Relaxed point defects in Se3V2Gd2O2 (P63/mmc)

Each is one defect in a periodic cell, named by the atoms that it adds and removes. Nearby atoms may have rearranged, and its site needn't be the most stable one. Unless it was free, the lattice is the bulk crystal's, which may come from another functional.

One V vacancy (Gd32O32Se48V31, net moment 1.7 μB), relaxed in r2SCAN:
143
Lattice="7.7536 -6.6243 0 -7.7536 -6.6243 0 0 0 -25.6767" pbc="T T T"
O -3.869 -8.827 -24.853
O 0 -8.829 -24.864
O 3.869 -8.827 -24.853
O -5.815 -5.507 -24.863
O 5.815 -5.507 -24.863
O 0 -2.196 -24.853
O -1.934 -5.507 -24.85
O 1.934 -5.507 -24.85
Gd 0 -11.044 -24.28
Gd -5.812 -7.726 -24.284
Gd -1.933 -7.731 -24.276
Gd 1.933 -7.731 -24.276
Gd 5.812 -7.726 -24.284
Gd -3.88 -4.419 -24.274
Gd 0 -4.411 -24.268
Gd 3.88 -4.419 -24.274
Se -1.937 -9.94 -22.223
Se 1.937 -9.94 -22.223
Se -3.877 -6.629 -22.226
Se 0 -6.628 -22.223
Se 3.877 -6.629 -22.226
Se -1.94 -3.313 -22.224
Se 1.94 -3.313 -22.224
Se 0 -0.004 -22.228
V 0 -8.85 -20.762
V -3.876 -8.849 -20.764
V 3.876 -8.849 -20.764
V -5.816 -5.538 -20.765
V -1.94 -5.536 -20.764
V 1.94 -5.536 -20.764
V 5.816 -5.538 -20.765
V 0 -2.224 -20.765
Se 0 -11.084 -19.288
Se -5.815 -7.771 -19.289
Se -1.938 -7.77 -19.288
Se 1.938 -7.77 -19.288
Se 5.815 -7.771 -19.289
Se -3.878 -4.459 -19.288
Se 0 -4.459 -19.289
Se 3.878 -4.459 -19.288
V -3.877 -8.849 -17.822
V 0 -8.849 -17.821
V 3.877 -8.849 -17.822
V -5.816 -5.538 -17.821
V -1.938 -5.537 -17.821
V 1.938 -5.537 -17.821
V 5.816 -5.538 -17.821
V 0 -2.225 -17.822
Se -1.939 -9.942 -16.351
Se 1.939 -9.942 -16.351
Se 0 -6.63 -16.35
Se -3.877 -6.63 -16.35
Se 3.877 -6.63 -16.35
Se -1.938 -3.317 -16.35
Se 1.938 -3.317 -16.35
Se 0 -0.007 -16.349
Gd 0 -11.048 -14.319
Gd -5.815 -7.735 -14.314
Gd -1.938 -7.737 -14.317
Gd 1.938 -7.737 -14.317
Gd 5.815 -7.735 -14.314
Gd -3.878 -4.422 -14.318
Gd 0 -4.42 -14.319
Gd 3.878 -4.422 -14.318
O -3.877 -8.828 -13.721
O 0 -8.829 -13.723
O 3.877 -8.828 -13.721
O -5.815 -5.517 -13.722
O -1.939 -5.517 -13.724
O 1.939 -5.517 -13.724
O 5.815 -5.517 -13.722
O 0 -2.202 -13.719
O 0 -11.053 -12.004
O -5.816 -7.742 -11.997
O -1.936 -7.746 -12.002
O 1.936 -7.746 -12.002
O 5.816 -7.742 -11.997
O -3.88 -4.428 -12.003
O 0 -4.425 -12.005
O 3.88 -4.428 -12.003
Gd -3.874 -8.837 -11.404
Gd 0 -8.837 -11.405
Gd 3.874 -8.837 -11.404
Gd -5.816 -5.522 -11.407
Gd -1.938 -5.522 -11.413
Gd 1.938 -5.522 -11.413
Gd 5.816 -5.522 -11.407
Gd 0 -2.211 -11.401
Se 0 -13.233 -9.369
Se -1.925 -9.948 -9.354
Se 1.925 -9.948 -9.354
Se -3.864 -6.629 -9.391
Se 0 -6.613 -9.39
Se 3.864 -6.629 -9.391
Se -1.949 -3.326 -9.369
Se 1.949 -3.326 -9.369
V -5.795 -7.708 -7.931
V -1.913 -7.702 -7.911
V 1.913 -7.702 -7.911
V 5.795 -7.708 -7.931
V -3.901 -4.444 -7.882
V 0 -4.406 -7.903
V 3.901 -4.444 -7.882
V 0 -11.046 -7.788
Se -3.873 -8.794 -6.455
Se 0 -8.794 -6.458
Se 3.873 -8.794 -6.455
Se -5.822 -5.498 -6.461
Se 5.822 -5.498 -6.461
Se 0 -2.145 -6.459
Se -1.945 -5.488 -6.437
Se 1.945 -5.488 -6.437
V -1.926 -7.752 -4.978
V 1.926 -7.752 -4.978
V -5.83 -7.647 -4.981
V 5.83 -7.647 -4.981
V -3.918 -4.395 -4.966
V 0 -4.385 -4.991
V 3.918 -4.395 -4.966
Se -1.943 -3.294 -3.556
Se 1.943 -3.294 -3.556
Se -1.97 -9.909 -3.489
Se 1.97 -9.909 -3.489
Se -3.869 -6.623 -3.542
Se 0 -6.612 -3.54
Se 3.869 -6.623 -3.542
Se 0 -0.046 -3.526
Gd -3.865 -8.834 -1.507
Gd 0 -8.843 -1.532
Gd 3.865 -8.834 -1.507
Gd -5.824 -5.508 -1.53
Gd -1.936 -5.514 -1.491
Gd 1.936 -5.514 -1.491
Gd 5.824 -5.508 -1.53
Gd 0 -2.192 -1.509
O 0 -11.053 -0.904
O -5.816 -7.731 -0.905
O -1.935 -7.719 -0.899
O 1.935 -7.719 -0.899
O 5.816 -7.731 -0.905
O -3.866 -4.432 -0.9
O 0 -4.428 -0.905
O 3.866 -4.432 -0.9
